Relaxed structures: P63/mmc MoTe2(0001) on P-3m1 SnS2(0001)

7 cells of MoTe2(0001) on 7 of SnS2(0001), with [5-1-40] along [5-4-10]; the film is strained by +3.3% and +3.3% in the plane and −2.0% along its normal. The learned potential PET-MAD placed the film on the substrate, for up to three pairs of terminations. DFT then relaxed up to 6 Å on each side of the interface, with the rest of the substrate held and the rest of the film rigid, and the same atoms of each slab alone.

The interface (28 Mo, 56 S, 28 Sn and 56 Te atoms), relaxed in r2SCAN+rVV10:
168
Lattice="-1.832 9.5192 0 -7.3279 -6.3461 0 0 0 61.44" pbc="T T F"
S -7.326 -2.113 6.567
S -3.662 -2.113 6.567
S -5.494 1.06 6.567
S -1.83 1.06 6.567
S -7.326 4.234 6.567
S -3.662 4.234 6.567
S -1.83 7.407 6.567
Sn -7.326 -6.343 8.031
Sn -5.494 -3.17 8.031
Sn -7.326 0.003 8.031
Sn -3.662 0.003 8.031
Sn -5.494 3.176 8.031
Sn -1.83 3.176 8.031
Sn -3.662 6.349 8.031
S -7.328 -4.228 9.495
S -5.496 -1.055 9.495
S -1.832 -1.055 9.495
S -7.328 2.118 9.495
S -3.664 2.118 9.495
S -5.496 5.292 9.495
S -1.832 5.292 9.495
S -7.328 -2.115 12.492
S -3.664 -2.115 12.492
S -5.496 1.058 12.492
S -1.832 1.058 12.492
S -7.328 4.231 12.492
S -3.664 4.231 12.492
S -1.832 7.404 12.492
Sn -5.496 -3.173 13.956
Sn -7.328 0 13.956
Sn -3.664 0 13.956
Sn 0 0 13.956
Sn -5.496 3.173 13.956
Sn -1.832 3.173 13.956
Sn -3.664 6.346 13.956
S -7.328 -4.231 15.419
S -5.496 -1.058 15.419
S -1.832 -1.058 15.419
S -7.328 2.115 15.419
S -3.664 2.115 15.419
S -5.496 5.289 15.419
S -1.832 5.289 15.419
S -7.328 -2.115 18.42
S -3.664 -2.115 18.42
S -5.496 1.058 18.42
S -1.832 1.058 18.42
S -7.328 4.231 18.42
S -3.664 4.231 18.42
S -1.832 7.404 18.42
Sn -5.496 -3.173 19.884
Sn -7.328 0 19.884
Sn -3.664 0 19.884
Sn 0 0 19.884
Sn -5.496 3.173 19.884
Sn -1.832 3.173 19.884
Sn -3.664 6.346 19.884
S -7.328 -4.231 21.348
S -5.496 -1.058 21.348
S -1.832 -1.058 21.348
S -7.328 2.115 21.348
S -3.664 2.115 21.348
S -5.496 5.289 21.348
S -1.832 5.289 21.348
S -7.335 -2.114 24.306
S -3.663 -2.119 24.293
S -5.5 1.063 24.301
S -1.826 1.056 24.308
S -7.336 4.217 24.3
S -3.666 4.22 24.308
S -1.821 7.399 24.301
Sn -5.501 -3.176 25.745
Sn -3.662 6.339 25.749
Sn -7.33 0.002 25.77
Sn -3.661 0.001 25.751
Sn -9.156 3.17 25.77
Sn -5.499 3.165 25.769
Sn -1.833 3.17 25.779
S -7.327 -4.222 27.238
S -1.824 -1.079 27.216
S -5.483 -1.047 27.212
S -7.329 2.114 27.247
S -3.657 2.108 27.241
S -5.516 5.288 27.212
S -1.839 5.283 27.239
Te -6.301 -5.425 30.706
Te -5.791 -1.816 30.73
Te -2.397 -0.418 30.726
Te -5.265 1.83 30.705
Te -1.857 3.191 30.704
Te -4.715 5.464 30.729
Te -1.334 6.824 30.704
Mo -7.099 -3.47 32.468
Mo -3.69 -2.095 32.473
Mo -6.572 0.171 32.461
Mo -3.175 1.544 32.467
Mo -6.042 3.795 32.461
Mo -2.625 5.158 32.467
Mo -2.119 8.786 32.461
Te -6.303 -5.427 34.215
Te -5.79 -1.8 34.216
Te -2.383 -0.427 34.216
Te -5.266 1.831 34.215
Te -1.858 3.191 34.221
Te -4.729 5.456 34.215
Te -1.332 6.825 34.215
Te -7.097 -3.456 37.622
Te -3.694 -2.096 37.622
Te -6.573 0.171 37.622
Te -3.171 1.531 37.622
Te -6.05 3.797 37.622
Te -2.648 5.157 37.622
Te -2.124 8.783 37.622
Mo -6.313 -5.421 39.383
Mo -5.79 -1.794 39.383
Mo -2.388 -0.434 39.383
Mo -5.266 1.832 39.383
Mo -1.864 3.192 39.383
Mo -4.743 5.458 39.383
Mo -1.341 6.818 39.383
Te -7.097 -3.458 41.143
Te -3.695 -2.098 41.143
Te -6.574 0.169 41.143
Te -3.171 1.529 41.143
Te -6.05 3.795 41.143
Te -2.648 5.155 41.143
Te -2.124 8.781 41.143
Te -6.315 -5.418 44.598
Te -5.791 -1.791 44.598
Te -2.389 -0.431 44.598
Te -5.268 1.835 44.598
Te -1.865 3.195 44.598
Te -4.744 5.462 44.598
Te -1.342 6.822 44.598
Mo -7.099 -3.454 46.359
Mo -3.696 -2.094 46.359
Mo -6.575 0.172 46.359
Mo -3.173 1.532 46.359
Mo -6.052 3.799 46.359
Mo -2.65 5.159 46.359
Mo -2.126 8.785 46.359
Te -6.314 -5.421 48.119
Te -5.791 -1.795 48.119
Te -2.389 -0.435 48.119
Te -5.268 1.832 48.119
Te -1.865 3.192 48.119
Te -4.744 5.458 48.119
Te -1.342 6.818 48.119
Te -7.096 -3.46 51.489
Te -3.693 -2.1 51.489
Te -6.572 0.167 51.489
Te -3.17 1.527 51.489
Te -6.049 3.793 51.489
Te -2.646 5.153 51.489
Te -2.123 8.779 51.489
Mo -6.313 -5.424 53.245
Mo -5.789 -1.797 53.245
Mo -2.387 -0.437 53.245
Mo -5.266 1.829 53.245
Mo -1.863 3.189 53.245
Mo -4.742 5.455 53.245
Mo -1.34 6.815 53.245
Te -7.095 -3.462 54.999
Te -3.693 -2.102 54.999
Te -6.572 0.164 54.999
Te -3.169 1.524 54.999
Te -6.048 3.791 54.999
Te -2.646 5.15 54.999
Te -2.123 8.777 54.999

The strained slab of P63/mmc MoTe2(0001) alone (28 Mo and 56 Te atoms), relaxed in r2SCAN+rVV10:
84
Lattice="-1.832 9.5192 0 -7.3279 -6.3461 0 0 0 38.4" pbc="T T F"
Te -6.305 -5.425 7.046
Te -5.782 -1.798 7.046
Te -2.379 -0.439 7.046
Te -5.258 1.828 7.046
Te -1.856 3.188 7.046
Te -4.735 5.454 7.046
Te -1.332 6.814 7.046
Mo -7.09 -3.459 8.796
Mo -3.687 -2.099 8.796
Mo -6.566 0.167 8.796
Mo -3.164 1.527 8.796
Mo -6.043 3.793 8.796
Mo -2.641 5.153 8.796
Mo -2.117 8.78 8.796
Te -6.304 -5.425 10.547
Te -5.781 -1.798 10.547
Te -2.379 -0.438 10.547
Te -5.258 1.828 10.547
Te -1.855 3.188 10.547
Te -4.735 5.454 10.546
Te -1.332 6.814 10.547
Te -7.095 -3.458 13.952
Te -3.693 -2.098 13.952
Te -6.572 0.169 13.952
Te -3.17 1.529 13.952
Te -6.048 3.795 13.952
Te -2.646 5.155 13.952
Te -2.123 8.781 13.952
Mo -6.312 -5.423 15.713
Mo -5.788 -1.796 15.713
Mo -2.386 -0.437 15.713
Mo -5.265 1.83 15.713
Mo -1.863 3.19 15.713
Mo -4.742 5.456 15.713
Mo -1.339 6.816 15.713
Te -7.096 -3.46 17.473
Te -3.693 -2.1 17.473
Te -6.572 0.167 17.473
Te -3.17 1.526 17.473
Te -6.049 3.793 17.473
Te -2.647 5.153 17.473
Te -2.123 8.779 17.473
Te -6.313 -5.42 20.928
Te -5.79 -1.793 20.928
Te -2.388 -0.433 20.928
Te -5.266 1.833 20.928
Te -1.864 3.193 20.928
Te -4.743 5.459 20.928
Te -1.341 6.819 20.928
Mo -7.097 -3.456 22.689
Mo -3.695 -2.096 22.689
Mo -6.574 0.17 22.689
Mo -3.172 1.53 22.689
Mo -6.051 3.797 22.689
Mo -2.648 5.157 22.689
Mo -2.125 8.783 22.689
Te -6.313 -5.423 24.45
Te -5.79 -1.797 24.45
Te -2.387 -0.437 24.45
Te -5.266 1.829 24.45
Te -1.864 3.189 24.45
Te -4.743 5.456 24.45
Te -1.341 6.816 24.45
Te -7.094 -3.462 27.819
Te -3.692 -2.102 27.819
Te -6.571 0.165 27.819
Te -3.168 1.524 27.819
Te -6.047 3.791 27.819
Te -2.645 5.151 27.819
Te -2.122 8.777 27.819
Mo -6.311 -5.426 29.575
Mo -5.788 -1.8 29.575
Mo -2.386 -0.44 29.575
Mo -5.264 1.827 29.575
Mo -1.862 3.187 29.575
Mo -4.741 5.453 29.575
Mo -1.339 6.813 29.575
Te -7.094 -3.464 31.329
Te -3.691 -2.104 31.329
Te -6.57 0.162 31.329
Te -3.168 1.522 31.329
Te -6.047 3.788 31.329
Te -2.645 5.148 31.329
Te -2.121 8.775 31.329
